Relaxed point defects in K6Cs20Si6O25 (R3)

Each is one defect in a periodic cell, named by the atoms that it adds and removes. Nearby atoms may have rearranged, and its site needn't be the most stable one. Unless it was free, the lattice is the bulk crystal's, which may come from another functional.

One interstitial O atom (Cs20K6O26Si6), relaxed in r2SCAN with the lattice free:
58
Lattice="-7.2679 4.1965 7.7203 -7.2675 -4.1966 -7.7207 -0.0007 0.0017 23.1623" pbc="T T T"
K -9.285 -2.87 -4.552
O -10.106 -2.081 -2.114
Si -4.963 -1.472 -1.733
O -5.562 -1.67 -0.214
O -14.517 0.005 0.185
Cs -8.457 -1.592 0.304
Cs -2.791 -0.994 0.944
O -14.517 0.005 1.7
O -10.362 0.081 1.786
O -8.221 1.407 2.792
Cs -5.802 -0.173 3.157
K -12.355 1.109 3.168
Cs -10.084 -1.007 4.541
O -2.982 -0.488 4.869
O -11.261 1.425 5.606
Cs -14.517 0.006 5.707
O -5.134 0.759 5.927
Si -3.479 0.626 5.987
Cs -7.856 1.053 6.776
Cs -5.485 -1.786 7.446
O -3.009 0.207 7.507
O -8.6 -1.485 7.885
Cs -11.663 -0.247 8.025
Cs -4.979 2.268 8.664
Si -8.506 -0.903 9.426
O -9.262 0.566 9.506
O -6.903 -0.665 9.803
O -9.184 -1.951 10.513
Cs -4.185 -0.749 10.878
K -7.375 1.778 10.889
K -7.191 -1.662 12.176
Cs -10.343 0.869 12.261
O -5.322 1.851 12.59
O -7.649 0.673 13.327
O -5.326 -0.636 13.648
Si -6.038 0.864 13.708
Cs -9.673 -2.089 14.497
Cs -2.946 0.332 15.167
O -5.91 1.48 15.228
O -11.5 -0.176 15.606
Cs -8.896 1.857 15.745
Cs -6.71 -1.256 16.385
Si -11.042 -0.549 17.147
O -9.392 -0.629 17.227
Cs -14.517 0.007 17.271
O -3.208 -1.456 17.524
O -11.611 0.562 18.234
Cs -4.494 0.94 18.598
K -2.2 -1.206 19.897
Cs -8.589 0.156 19.982
O -6.177 -1.344 20.311
O -4.022 -0.104 21.369
Cs -11.487 1.056 22.218
Cs -6.05 1.473 22.887
O -8.917 1.681 23.327
Si -9.469 1.471 24.867
O -4.371 2.14 25.244
K -5.09 2.889 27.617
